Relaxed point defects in GeSSe (P21/c)

Each is one defect in a periodic cell, named by the atoms that it adds and removes. Nearby atoms may have rearranged, and its site needn't be the most stable one. Unless it was free, the lattice is the bulk crystal's, which may come from another functional.

One S vacancy (Ge32S31Se32, charge +2), loosely relaxed in r2SCAN+rVV10:
95
Lattice="6.9308 0 11.7745 7.1707 0 -11.7219 0 16.3042 0" pbc="T T T"
Se 7.799 13.463 -10.629
Ge 5.998 13.817 -9.149
Ge 8.203 16.181 -8.392
S 6.002 15.881 -8.249
Ge 8.322 4.224 -7.76
S 5.972 12.314 -7.489
S 9.316 14.571 -7.301
Se 9.048 1.858 -7.179
Se 4.96 8.665 -7.227
Se 6.408 5.108 -6.763
Se 4.159 10.972 -4.708
Se 7.73 11.046 -4.734
Se 11.194 10.964 -4.678
Se 5.45 14.51 -4.71
Se 9.071 7.68 -4.469
S 4.816 1.89 -4.41
S 8.398 4.048 -4.216
S 8.151 0.53 -3.615
Ge 5.939 0.166 -3.488
S 4.629 5.348 -3.378
S 11.751 5.334 -3.317
Ge 2.418 5.697 -3.261
Ge 9.549 5.719 -3.233
Ge 5.955 10.705 -3.216
Ge 2.38 11.37 -3.181
Ge 9.44 11.383 -3.145
Ge 4.757 3.247 -2.656
Ge 8.252 2.518 -2.61
Ge 11.811 3.223 -2.614
Ge 4.679 13.855 -2.564
Ge 11.735 13.857 -2.525
S 2.477 13.458 -2.409
S 9.534 13.464 -2.356
Ge 8.212 8.304 -2.34
S 6.003 8.672 -2.293
S 5.868 12.215 -1.595
S 12.938 12.211 -1.572
S 2.277 10.011 -1.427
S 9.293 10.033 -1.388
Se 5.147 15.833 -1.339
Se 12.191 15.83 -1.299
Se 10.044 2.745 -1.113
Se 2.982 2.824 -1.124
Se 6.478 2.881 -1.098
Se 1.595 6.342 -1.131
Se 8.696 6.343 -1.113
Se 12.186 10.015 1.15
Se 7.65 13.505 1.134
Se 1.918 0.371 1.17
Se 5.357 10.013 1.16
Se 4.083 13.53 1.174
Se 11.116 13.477 1.184
Se 8.902 0.508 1.364
S 4.782 6.305 1.403
S 12.143 6.114 1.465
S 8.326 4.199 1.586
S 1.25 4.047 1.768
Ge 2.655 2.333 2.215
S 4.8 2.842 2.261
S 8.079 7.705 2.293
Ge 12.169 8.068 2.345
S 11.618 2.793 2.419
Ge 5.849 8.042 2.362
Ge 9.373 2.481 2.572
Ge 2.334 13.135 2.707
Ge 9.331 13.188 2.736
Ge 5.874 13.796 2.669
Ge 4.704 4.922 3.13
Ge 8.158 5.683 3.222
Ge 11.733 4.805 3.301
Ge 4.621 10.645 3.326
Ge 11.58 10.776 3.381
Ge 8.116 16.221 3.533
S 2.421 11.082 3.553
S 9.403 11.11 3.577
S 5.917 15.81 3.64
S 5.831 12.277 4.285
Se 5.054 8.639 4.522
S 9.282 14.545 4.48
Se 8.597 1.898 4.728
Se 6.391 5.274 4.74
Se 9.976 5.432 4.725
Se 3.038 5.288 4.811
Se 7.609 11.01 7.01
Se 5.344 14.498 7.052
S 4.782 1.892 7.335
Se 8.884 7.664 7.278
S 8.202 4.033 7.543
S 8.067 0.504 8.222
Ge 5.851 0.147 8.281
Ge 5.822 10.701 8.524
Ge 8.111 2.522 9.167
Ge 8.071 8.308 9.418
S 5.864 8.688 9.496
Se 6.344 2.851 10.698

One S vacancy (Ge32S31Se32), loosely relaxed in r2SCAN+rVV10:
95
Lattice="6.9308 0 11.7745 7.1707 0 -11.7219 0 16.3042 0" pbc="T T T"
S 8.226 7.674 -9.411
Ge 6.017 8.043 -9.364
Ge 6.078 13.859 -9.128
Ge 8.215 5.66 -8.45
Ge 8.455 16.263 -8.312
S 6.237 15.887 -8.195
S 5.974 12.356 -7.492
S 9.535 14.54 -7.356
Se 5.246 8.7 -7.213
Se 9.01 1.911 -7.089
Se 6.454 5.369 -6.907
Se 4.127 10.963 -4.754
Se 11.173 11.002 -4.672
Se 7.726 11.051 -4.743
Se 5.52 14.47 -4.68
Se 9.056 7.681 -4.482
S 4.856 1.842 -4.412
S 8.335 4.034 -4.231
Ge 5.975 0.135 -3.458
S 8.179 0.528 -3.545
S 4.649 5.313 -3.441
S 11.698 5.315 -3.397
Ge 2.443 5.696 -3.288
Ge 9.492 5.698 -3.262
Ge 5.923 10.67 -3.271
Ge 2.375 11.396 -3.216
Ge 9.413 11.387 -3.134
Ge 4.744 3.221 -2.677
Ge 8.245 2.543 -2.589
Ge 11.784 3.219 -2.639
Ge 4.693 13.828 -2.55
S 2.477 13.487 -2.452
Ge 11.727 13.843 -2.529
Ge 8.189 8.292 -2.356
S 5.974 8.632 -2.368
S 9.521 13.472 -2.35
S 5.805 12.12 -1.594
S 12.917 12.197 -1.57
S 9.256 10.022 -1.39
S 2.249 10.052 -1.45
Se 5.157 15.798 -1.316
Se 12.184 15.829 -1.321
Se 2.975 2.818 -1.153
Se 10.039 2.792 -1.094
Se 6.454 2.881 -1.089
Se 1.654 6.349 -1.146
Se 8.673 6.332 -1.127
Se 4.116 13.356 1.102
Se 7.727 13.373 1.079
Se 0.681 13.491 1.082
Se 12.514 10.008 1.176
Se 11.186 13.602 1.184
Se 2.103 0.611 1.268
Se 4.925 9.42 1.261
Se 9.01 0.451 1.403
S 11.831 6.307 1.507
S 0.975 4.152 1.641
S 8.311 4.101 1.704
S 4.528 3.381 2.037
S 7.748 7.454 2.386
Ge 2.433 2.653 2.454
S 11.639 2.848 2.566
Ge 5.922 13.63 2.578
Ge 9.438 2.415 2.653
Ge 5.535 7.623 2.705
Ge 2.367 13.098 2.679
Ge 9.431 13.077 2.687
Ge 4.649 5.295 3.223
Ge 11.684 4.963 3.278
Ge 11.756 10.676 3.323
Ge 8.071 5.499 3.415
Ge 4.477 10.458 3.351
S 9.545 10.991 3.448
S 5.942 15.659 3.537
Ge 8.144 16.096 3.517
S 2.329 11.061 3.589
S 5.886 12.034 4.132
S 9.253 14.388 4.467
Se 8.597 1.745 4.769
Se 2.849 5.374 4.753
Se 9.947 5.418 4.816
Se 4.908 8.626 4.784
Se 6.307 5.009 4.895
Se 7.592 11.039 6.987
Se 5.343 14.476 7.044
S 4.743 1.871 7.321
Se 8.928 7.677 7.263
S 8.206 4.036 7.515
S 8.049 0.507 8.202
Ge 5.837 0.141 8.258
Ge 5.817 10.705 8.51
Ge 8.11 2.53 9.143
Ge 8.097 8.312 9.397
S 5.883 8.675 9.443
Se 6.327 2.86 10.656

One S vacancy (Ge32S31Se32, charge -2), relaxed in r2SCAN+rVV10:
95
Lattice="6.9308 0 11.7745 7.1707 0 -11.7219 0 16.3042 0" pbc="T T T"
Se 7.771 13.208 -10.616
S 8.163 7.785 -9.711
Ge 6.022 8.054 -9.469
Ge 8.135 5.38 -9.148
Ge 6.02 13.763 -9.143
Ge 8.375 16.205 -8.382
S 6.132 15.795 -8.289
S 5.831 12.316 -7.469
Se 5.29 8.654 -7.25
S 9.387 14.441 -7.318
Se 8.765 1.838 -7.208
Se 6.632 5.456 -7.077
Se 7.711 11.014 -4.802
Se 4.097 10.887 -4.707
Se 11.204 10.918 -4.708
Se 5.487 14.539 -4.672
Se 9.052 7.62 -4.568
S 4.867 1.896 -4.328
S 8.405 3.951 -4.268
Ge 5.959 0.17 -3.392
S 8.171 0.5 -3.41
S 4.612 5.329 -3.359
S 11.728 5.319 -3.379
Ge 9.509 5.656 -3.325
Ge 5.94 10.674 -3.274
Ge 2.401 5.674 -3.17
Ge 9.42 11.354 -3.215
Ge 2.373 11.333 -3.143
Ge 4.745 3.253 -2.566
Ge 4.679 13.843 -2.553
Ge 8.247 2.559 -2.547
Ge 11.832 3.258 -2.54
S 9.504 13.45 -2.459
Ge 11.709 13.851 -2.542
Ge 8.236 8.266 -2.428
S 2.477 13.437 -2.412
S 6.027 8.65 -2.339
S 5.858 12.165 -1.628
S 12.856 12.191 -1.567
S 9.314 9.995 -1.463
S 2.216 10.042 -1.342
Se 5.088 15.798 -1.28
Se 12.116 15.801 -1.262
Se 8.69 6.312 -1.188
Se 10.044 2.832 -1.049
Se 3.003 2.859 -0.994
Se 6.483 2.924 -1.012
Se 1.621 6.325 -1.017
Se 13.504 2.9 -0.906
Se 7.68 13.432 1.128
Se 2.047 0.294 1.215
Se 5.431 9.947 1.188
Se 12.217 10.018 1.166
Se 4.087 13.383 1.154
Se 11.094 13.513 1.192
Se 9.018 0.542 1.423
S 4.986 6.21 1.353
S 11.683 6.332 1.538
S 8.332 4.189 1.71
Ge 2.323 2.628 2.202
S 4.739 2.757 2.359
S 8.141 7.674 2.428
Ge 5.917 7.951 2.375
Ge 5.877 13.735 2.625
Ge 9.451 2.515 2.682
S 11.644 2.893 2.664
Ge 2.317 13.044 2.709
Ge 9.363 13.095 2.747
Ge 4.661 4.81 3.109
Ge 4.646 10.573 3.333
Ge 11.733 5.039 3.362
Ge 8.155 5.647 3.381
Ge 11.623 10.615 3.363
S 2.453 10.966 3.519
S 5.906 15.783 3.52
Ge 8.113 16.189 3.514
S 9.414 11.034 3.58
Se 2.753 5.38 4.338
S 5.836 12.245 4.272
Se 5.062 8.569 4.516
S 9.216 14.48 4.482
Se 8.55 1.83 4.778
Se 6.302 5.291 4.781
Se 9.937 5.398 4.883
Se 7.59 10.99 7.048
Se 5.397 14.537 7.077
S 4.8 1.902 7.422
Se 8.855 7.649 7.386
S 8.177 4.002 7.639
Ge 5.854 0.165 8.368
S 8.068 0.506 8.397
Ge 5.796 10.665 8.548
Ge 8.124 2.546 9.314
Ge 8.056 8.286 9.532
S 5.839 8.667 9.548

One S vacancy (Ge32S31Se32, charge -1, atomic moments summing to 0.7 μB), relaxed in r2SCAN+rVV10:
95
Lattice="6.9308 0 11.7745 7.1707 0 -11.7219 0 16.3042 0" pbc="T T T"
Se 7.784 13.422 -10.632
S 8.183 7.627 -9.766
Ge 6.035 7.99 -9.512
Ge 6.008 13.751 -9.113
Ge 8.305 5.34 -8.994
Ge 8.24 16.233 -8.252
S 6.038 15.753 -8.146
S 5.938 12.238 -7.489
Se 5.327 8.595 -7.294
S 9.409 14.52 -7.335
Se 6.63 5.278 -7.199
Se 8.657 1.799 -6.931
Se 4.142 10.89 -4.714
Se 11.205 10.927 -4.684
Se 7.737 11.017 -4.748
Se 5.497 14.495 -4.679
Se 9.04 7.646 -4.504
S 4.857 1.873 -4.353
S 8.357 3.992 -4.239
Ge 5.957 0.146 -3.427
S 8.167 0.5 -3.43
S 4.622 5.306 -3.404
S 11.71 5.321 -3.367
Ge 9.494 5.672 -3.278
Ge 2.414 5.661 -3.24
Ge 5.954 10.671 -3.239
Ge 2.393 11.328 -3.176
Ge 9.443 11.354 -3.16
Ge 8.239 2.551 -2.552
Ge 4.726 3.233 -2.598
Ge 11.805 3.247 -2.564
Ge 4.682 13.829 -2.555
Ge 11.736 13.836 -2.532
Ge 8.229 8.276 -2.359
S 2.479 13.428 -2.43
S 9.532 13.444 -2.392
S 6.021 8.656 -2.281
S 5.857 12.168 -1.603
S 12.931 12.193 -1.584
S 2.245 10.014 -1.389
S 9.327 9.997 -1.407
Se 5.093 15.801 -1.308
Se 12.153 15.804 -1.282
Se 10.033 2.814 -1.054
Se 1.634 6.288 -1.084
Se 8.686 6.312 -1.136
Se 2.98 2.808 -1.041
Se 6.455 2.897 -1.039
Se 12.356 9.993 1.125
Se 4.085 13.533 1.138
Se 5.429 9.985 1.183
Se 7.686 13.398 1.151
Se 11.122 13.494 1.187
Se 8.985 0.487 1.389
Se 1.804 0.623 1.351
S 4.921 6.258 1.449
S 11.708 6.307 1.423
S 8.218 4.139 1.696
S 8.131 7.664 2.415
Ge 5.916 8.016 2.405
S 4.476 2.885 2.472
S 11.606 2.858 2.453
Ge 9.413 2.477 2.612
Ge 2.171 2.716 2.613
Ge 5.884 13.773 2.629
Ge 2.327 13.123 2.676
Ge 9.394 13.053 2.741
Ge 11.71 4.97 3.204
Ge 4.642 4.946 3.252
Ge 8.156 5.63 3.349
Ge 4.617 10.627 3.316
Ge 11.698 10.573 3.316
S 2.417 11.03 3.459
S 9.49 10.978 3.55
Ge 8.167 16.155 3.527
S 5.955 15.798 3.569
S 5.79 12.29 4.278
Se 2.777 5.542 4.531
Se 5.06 8.651 4.538
S 9.253 14.43 4.48
Se 8.643 1.809 4.759
Se 6.359 5.312 4.844
Se 9.985 5.344 4.797
Se 7.613 10.982 7.013
Se 5.36 14.511 7.06
Se 8.885 7.646 7.326
S 4.763 1.892 7.398
S 8.184 3.992 7.576
Ge 5.838 0.15 8.32
S 8.051 0.499 8.299
Ge 5.831 10.666 8.527
Ge 8.119 2.525 9.239
Ge 8.083 8.266 9.48
S 5.873 8.661 9.514
Se 6.335 2.867 10.753

One S vacancy (Ge32S31Se32, charge +1, atomic moments summing to 0.6 μB), loosely relaxed in r2SCAN+rVV10:
95
Lattice="6.9308 0 11.7745 7.1707 0 -11.7219 0 16.3042 0" pbc="T T T"
Se 7.773 13.439 -10.637
Ge 5.986 13.768 -9.124
Ge 8.292 16.115 -8.37
S 6.107 15.818 -8.178
Ge 8.344 4.186 -7.77
S 5.994 12.222 -7.533
Se 4.898 8.629 -7.266
S 9.403 14.483 -7.318
Se 9.135 1.796 -7.173
Se 6.431 5.012 -6.789
Se 7.709 11.067 -4.763
Se 4.121 11.011 -4.697
Se 11.178 11.008 -4.704
Se 5.441 14.515 -4.706
Se 9.096 7.7 -4.484
S 4.813 1.904 -4.412
S 8.39 4.092 -4.194
S 8.15 0.562 -3.64
Ge 5.941 0.18 -3.497
S 4.646 5.368 -3.363
S 11.77 5.35 -3.311
Ge 2.434 5.733 -3.252
Ge 9.569 5.752 -3.222
Ge 5.934 10.728 -3.238
Ge 2.369 11.417 -3.157
Ge 9.416 11.43 -3.181
Ge 4.762 3.26 -2.655
Ge 8.263 2.54 -2.609
Ge 11.828 3.241 -2.597
Ge 4.69 13.872 -2.548
Ge 11.723 13.873 -2.514
Ge 8.221 8.349 -2.367
S 2.488 13.493 -2.35
S 9.512 13.515 -2.399
S 6.007 8.69 -2.322
S 5.897 12.229 -1.605
S 12.865 12.198 -1.551
S 2.219 10.048 -1.414
S 9.283 10.084 -1.42
Se 12.196 15.843 -1.284
Se 5.176 15.851 -1.336
Se 2.999 2.832 -1.114
Se 10.054 2.755 -1.109
Se 6.484 2.888 -1.097
Se 1.583 6.374 -1.131
Se 8.73 6.412 -1.105
Se 12.041 9.935 1.13
Se 4.074 13.445 1.117
Se 7.649 13.5 1.14
Se 2.013 0.297 1.192
Se 5.38 10 1.168
Se 11.073 13.635 1.227
Se 8.821 0.532 1.339
S 12.302 6.055 1.442
S 4.789 6.307 1.427
S 8.358 4.246 1.572
S 1.333 4.008 1.759
Ge 2.724 2.278 2.233
S 4.862 2.83 2.241
Ge 11.311 7.939 2.244
S 8.118 7.734 2.334
Ge 5.874 8.038 2.391
S 11.606 2.68 2.458
Ge 9.36 2.489 2.555
Ge 5.841 13.792 2.627
Ge 2.327 13.074 2.661
Ge 9.324 13.21 2.778
Ge 4.753 4.902 3.134
Ge 11.812 4.761 3.189
Ge 8.232 5.699 3.241
Ge 4.619 10.636 3.322
Ge 11.582 10.662 3.342
S 2.407 11.015 3.485
Ge 8.016 16.26 3.502
S 5.819 15.817 3.576
S 9.418 11.178 3.664
S 5.773 12.308 4.277
Se 5.05 8.647 4.541
S 9.165 14.608 4.495
Se 8.492 1.939 4.693
Se 6.438 5.278 4.734
Se 10.081 5.415 4.687
Se 3.093 5.219 4.823
Se 7.596 11.085 7.024
Se 5.363 14.512 7.069
Se 8.928 7.702 7.281
S 4.811 1.91 7.351
S 8.216 4.063 7.551
S 8.079 0.53 8.241
Ge 5.866 0.159 8.302
Ge 5.798 10.729 8.511
Ge 8.125 2.553 9.177
Ge 8.052 8.335 9.4
S 5.843 8.697 9.437
Se 6.362 2.88 10.714

One S vacancy (Ge32S31Se32, charge +2), relaxed in HSE06:
95
Lattice="6.9308 0 11.7745 7.1707 0 -11.7219 0 16.3042 0" pbc="T T T"
Se 7.802 13.507 -10.627
S 8.183 7.547 -9.373
Ge 5.912 8.043 -9.353
Ge 6.005 13.79 -9.13
S 6.098 15.837 -8.198
Ge 8.29 16.024 -8.181
Ge 8.186 5.964 -7.959
S 5.966 12.307 -7.493
S 9.356 14.328 -7.253
Se 5.165 8.682 -7.227
Se 8.994 1.674 -6.948
Se 6.395 5.014 -6.943
Se 11.213 10.935 -4.66
Se 4.167 10.957 -4.717
Se 7.757 11.034 -4.733
Se 5.416 14.501 -4.723
Se 9.063 7.664 -4.495
S 4.748 1.868 -4.408
S 8.274 4.076 -4.237
S 8.086 0.553 -3.684
Ge 5.888 0.158 -3.517
S 4.62 5.301 -3.4
S 11.664 5.277 -3.431
Ge 2.426 5.687 -3.282
Ge 9.481 5.694 -3.264
Ge 5.967 10.705 -3.243
Ge 2.409 11.358 -3.19
Ge 9.457 11.372 -3.149
Ge 8.196 2.523 -2.661
Ge 4.688 3.214 -2.653
Ge 11.77 3.207 -2.634
Ge 4.685 13.833 -2.582
Ge 11.747 13.838 -2.53
Ge 8.214 8.313 -2.375
S 2.498 13.435 -2.413
S 9.557 13.447 -2.373
S 6.022 8.683 -2.314
S 5.883 12.207 -1.626
S 12.935 12.203 -1.573
S 2.301 9.997 -1.446
S 9.315 10.003 -1.417
Se 5.154 15.81 -1.373
Se 12.183 15.816 -1.314
Se 9.983 2.744 -1.168
Se 1.62 6.336 -1.164
Se 8.684 6.351 -1.153
Se 2.933 2.823 -1.114
Se 6.434 2.832 -1.135
Se 5.397 10.016 1.175
Se 12.517 9.996 1.191
Se 7.657 13.431 1.167
Se 4.089 13.496 1.174
Se 11.129 13.564 1.193
Se 2.09 0.337 1.419
Se 8.901 0.499 1.383
S 11.873 6.304 1.425
S 4.704 6.377 1.447
S 8.175 4.146 1.646
S 4.717 3.002 2.201
S 8.051 7.645 2.289
S 11.519 2.892 2.415
Ge 5.872 8.073 2.391
Ge 9.317 2.47 2.598
Ge 2.32 13.033 2.659
Ge 9.381 13.122 2.724
Ge 5.875 13.746 2.671
Ge 2.963 1.916 2.807
Ge 11.596 4.965 3.151
Ge 4.693 5.06 3.182
Ge 8.112 5.652 3.258
Ge 4.589 10.625 3.309
Ge 11.708 10.683 3.319
S 2.382 10.955 3.406
S 9.519 11.028 3.461
Ge 8.128 16.157 3.523
S 5.931 15.759 3.626
S 5.724 12.268 4.304
Se 5.036 8.644 4.52
S 9.249 14.47 4.471
Se 8.588 1.821 4.738
Se 2.889 5.082 4.743
Se 9.932 5.457 4.725
Se 6.343 5.327 4.8
Se 7.627 11.011 7.022
Se 5.364 14.494 7.068
S 4.788 1.867 7.342
Se 8.914 7.656 7.275
S 8.199 4.035 7.53
S 8.049 0.525 8.237
Ge 5.853 0.136 8.293
Ge 5.849 10.7 8.531
Ge 8.085 2.544 9.16
Ge 8.102 8.309 9.396
S 5.911 8.692 9.49
Se 6.313 2.907 10.668

One S vacancy (Ge32S31Se32, charge +1, atomic moments summing to 0.6 μB), relaxed in HSE06:
95
Lattice="6.9308 0 11.7745 7.1707 0 -11.7219 0 16.3042 0" pbc="T T T"
S 8.151 7.439 -9.536
Ge 5.99 8.013 -9.447
Ge 6.019 13.768 -9.141
S 6.107 15.816 -8.22
Ge 8.299 16.038 -8.211
Ge 8.174 6.574 -7.474
S 5.983 12.282 -7.513
Se 5.267 8.646 -7.277
S 9.378 14.345 -7.283
Se 8.944 1.698 -6.985
Se 6.455 4.967 -6.989
Se 7.758 11.03 -4.754
Se 4.158 10.948 -4.726
Se 11.214 10.937 -4.667
Se 5.426 14.511 -4.72
Se 9.115 7.661 -4.498
S 4.752 1.869 -4.394
S 8.327 4.056 -4.246
S 8.091 0.557 -3.659
Ge 5.894 0.165 -3.503
S 4.606 5.305 -3.371
S 11.702 5.294 -3.357
Ge 2.412 5.681 -3.266
Ge 9.513 5.68 -3.269
Ge 5.967 10.698 -3.266
Ge 2.411 11.35 -3.186
Ge 9.451 11.367 -3.163
Ge 8.206 2.534 -2.646
Ge 4.685 3.219 -2.64
Ge 11.778 3.213 -2.597
Ge 4.695 13.829 -2.583
Ge 11.731 13.842 -2.54
Ge 8.218 8.304 -2.387
S 6.027 8.67 -2.352
S 2.509 13.429 -2.412
S 9.542 13.444 -2.39
S 5.893 12.194 -1.64
S 12.919 12.212 -1.581
S 2.291 9.999 -1.438
S 9.306 10.003 -1.426
Se 5.157 15.8 -1.364
Se 12.159 15.814 -1.311
Se 8.669 6.339 -1.17
Se 2.937 2.808 -1.099
Se 6.438 2.842 -1.128
Se 9.983 2.752 -1.139
Se 1.597 6.332 -1.149
Se 0.642 13.493 1.078
Se 5.403 10.002 1.175
Se 12.461 9.996 1.152
Se 7.676 13.393 1.175
Se 4.103 13.487 1.161
Se 11.127 13.553 1.198
Se 2.093 0.376 1.401
Se 8.927 0.507 1.381
S 11.757 6.334 1.43
S 4.701 6.363 1.452
S 8.155 4.134 1.654
S 4.727 3.01 2.219
S 8.052 7.639 2.279
S 11.531 2.901 2.416
Ge 5.873 8.042 2.378
Ge 9.346 2.492 2.593
Ge 2.33 13.031 2.645
Ge 9.397 13.096 2.743
Ge 5.887 13.732 2.663
Ge 2.929 1.994 2.786
Ge 11.679 4.986 3.177
Ge 4.62 5.079 3.229
Ge 8.125 5.647 3.272
Ge 4.59 10.609 3.302
Ge 11.733 10.637 3.302
S 2.385 10.956 3.394
S 9.545 11.018 3.509
Ge 8.142 16.161 3.509
S 5.944 15.751 3.602
S 5.72 12.26 4.299
Se 5.032 8.627 4.509
S 9.252 14.47 4.469
Se 2.777 4.965 4.643
Se 8.593 1.82 4.727
Se 9.945 5.433 4.716
Se 6.335 5.352 4.782
Se 7.626 11.021 7.024
Se 5.349 14.515 7.063
Se 8.908 7.649 7.286
S 4.78 1.886 7.364
S 8.196 4.02 7.546
Ge 5.837 0.15 8.303
S 8.035 0.518 8.256
Ge 5.847 10.703 8.529
Ge 8.083 2.538 9.182
Ge 8.096 8.302 9.405
S 5.904 8.699 9.491
Se 6.319 2.884 10.701

One S vacancy (Ge32S31Se32), relaxed in HSE06:
95
Lattice="6.9308 0 11.7745 7.1707 0 -11.7219 0 16.3042 0" pbc="T T T"
S 8.163 7.115 -9.73
Ge 6.059 7.815 -9.431
Ge 6.058 13.778 -9.109
Ge 8.294 5.209 -8.535
Ge 8.158 0.024 -8.23
S 6.016 15.731 -8.046
S 6.08 12.195 -7.562
S 9.48 14.704 -7.419
Se 5.406 8.567 -7.284
Se 6.469 5.154 -7.049
Se 8.588 1.885 -6.861
Se 4.186 10.922 -4.722
Se 11.214 10.936 -4.66
Se 7.763 11.021 -4.711
Se 5.478 14.5 -4.689
S 4.824 1.859 -4.393
Se 9.041 7.677 -4.431
S 8.299 4.067 -4.185
Ge 5.93 0.154 -3.458
S 8.127 0.538 -3.517
S 4.637 5.286 -3.465
S 11.663 5.311 -3.354
Ge 2.442 5.661 -3.337
Ge 9.47 5.702 -3.213
Ge 5.969 10.697 -3.223
Ge 2.423 11.331 -3.208
Ge 9.467 11.364 -3.134
Ge 4.715 3.224 -2.656
Ge 8.201 2.552 -2.578
Ge 11.767 3.23 -2.597
Ge 4.687 13.832 -2.571
Ge 11.761 13.829 -2.53
S 2.499 13.411 -2.436
S 9.568 13.448 -2.382
Ge 8.223 8.321 -2.313
S 6.028 8.695 -2.256
S 5.869 12.199 -1.606
S 12.941 12.18 -1.583
S 2.292 9.971 -1.466
S 9.322 10.031 -1.375
Se 5.098 15.808 -1.346
Se 12.174 15.798 -1.293
Se 1.655 6.295 -1.213
Se 2.958 2.832 -1.122
Se 10.001 2.78 -1.098
Se 6.416 2.88 -1.08
Se 8.681 6.361 -1.09
Se 12.641 9.821 1.142
Se 0.669 13.637 1.081
Se 4.153 13.582 1.128
Se 5.428 9.979 1.202
Se 7.73 13.346 1.154
Se 11.203 13.5 1.183
Se 8.984 0.446 1.377
Se 1.487 0.981 1.39
S 4.828 6.311 1.511
S 11.634 6.261 1.482
S 8.199 4.088 1.689
S 11.57 2.808 2.431
S 8.076 7.617 2.437
S 4.23 3.007 2.459
Ge 5.881 8.037 2.456
Ge 9.381 2.421 2.602
Ge 2.378 13.245 2.636
Ge 5.943 13.761 2.631
Ge 9.468 13.009 2.699
Ge 2.017 2.852 2.772
Ge 11.63 4.88 3.207
Ge 4.585 5.024 3.299
Ge 8.104 5.578 3.327
Ge 11.863 10.53 3.257
Ge 4.601 10.674 3.3
S 9.66 10.918 3.428
S 2.421 11.158 3.418
Ge 8.224 16.083 3.511
S 6.025 15.762 3.585
S 5.791 12.294 4.272
S 9.312 14.361 4.446
Se 5.008 8.711 4.548
Se 8.682 1.732 4.743
Se 6.335 5.237 4.84
Se 9.922 5.279 4.778
Se 2.837 5.589 4.763
Se 7.636 11.002 7.003
Se 5.37 14.517 7.075
Se 8.918 7.635 7.23
S 4.754 1.881 7.378
S 8.199 3.996 7.513
Ge 5.832 0.159 8.319
S 8.032 0.521 8.274
Ge 5.86 10.683 8.514
Ge 8.092 2.55 9.18
Ge 8.116 8.271 9.361
S 5.922 8.662 9.442
Se 6.316 2.895 10.689

One S vacancy (Ge32S31Se32, charge -1, atomic moments summing to 0.7 μB), relaxed in HSE06:
95
Lattice="6.9308 0 11.7745 7.1707 0 -11.7219 0 16.3042 0" pbc="T T T"
Se 7.8 13.424 -10.615
S 8.161 7.603 -9.745
Ge 6.028 7.978 -9.491
Ge 6.032 13.753 -9.099
Ge 8.289 5.33 -8.997
Ge 8.259 16.236 -8.254
S 6.07 15.746 -8.136
S 5.945 12.228 -7.503
Se 5.306 8.6 -7.308
S 9.406 14.521 -7.337
Se 6.62 5.269 -7.211
Se 8.68 1.792 -6.93
Se 4.164 10.888 -4.698
Se 11.226 10.915 -4.665
Se 7.753 11.013 -4.732
Se 5.491 14.512 -4.67
Se 9.044 7.636 -4.495
S 4.842 1.862 -4.347
S 8.343 4.004 -4.232
Ge 5.942 0.153 -3.414
S 8.14 0.513 -3.447
S 4.606 5.285 -3.402
S 11.686 5.301 -3.363
Ge 9.484 5.667 -3.271
Ge 2.412 5.657 -3.24
Ge 5.972 10.68 -3.23
Ge 2.417 11.318 -3.173
Ge 9.463 11.342 -3.158
Ge 8.214 2.554 -2.57
Ge 4.714 3.221 -2.604
Ge 11.784 3.234 -2.569
Ge 4.691 13.823 -2.561
Ge 11.745 13.831 -2.538
Ge 8.238 8.283 -2.372
S 2.502 13.41 -2.434
S 9.556 13.424 -2.398
S 6.045 8.673 -2.279
S 5.868 12.178 -1.607
S 12.933 12.2 -1.581
S 2.268 10 -1.402
S 9.333 9.989 -1.416
Se 5.089 15.787 -1.314
Se 12.151 15.79 -1.286
Se 2.96 2.805 -1.072
Se 10.006 2.806 -1.08
Se 6.442 2.898 -1.055
Se 1.637 6.309 -1.107
Se 8.686 6.326 -1.148
Se 13.487 2.875 -0.989
Se 12.357 9.973 1.147
Se 5.435 9.966 1.197
Se 7.696 13.41 1.165
Se 4.107 13.538 1.162
Se 11.143 13.503 1.215
Se 8.978 0.504 1.398
Se 1.816 0.646 1.365
S 4.909 6.267 1.45
S 11.697 6.316 1.44
S 8.205 4.13 1.698
S 8.11 7.647 2.409
Ge 5.907 8.002 2.419
S 4.454 2.901 2.465
S 11.579 2.875 2.452
Ge 9.401 2.486 2.618
Ge 2.161 2.721 2.629
Ge 5.903 13.77 2.645
Ge 2.344 13.133 2.68
Ge 9.403 13.068 2.744
Ge 4.615 4.955 3.239
Ge 11.699 4.974 3.203
Ge 8.135 5.622 3.338
Ge 4.63 10.63 3.31
Ge 11.7 10.577 3.313
S 2.443 11.045 3.444
S 9.509 11.004 3.543
Ge 8.174 16.152 3.517
S 5.975 15.785 3.581
S 5.797 12.281 4.274
Se 2.756 5.539 4.519
Se 5.055 8.658 4.528
S 9.263 14.444 4.471
Se 8.646 1.797 4.748
Se 6.336 5.312 4.815
Se 9.965 5.348 4.772
Se 7.629 10.979 7.036
Se 5.36 14.529 7.073
Se 8.895 7.632 7.327
S 4.755 1.884 7.403
S 8.181 4.001 7.578
Ge 5.826 0.16 8.336
S 8.028 0.512 8.3
Ge 5.848 10.674 8.543
Ge 8.094 2.533 9.226
Ge 8.099 8.277 9.456
S 5.901 8.674 9.516
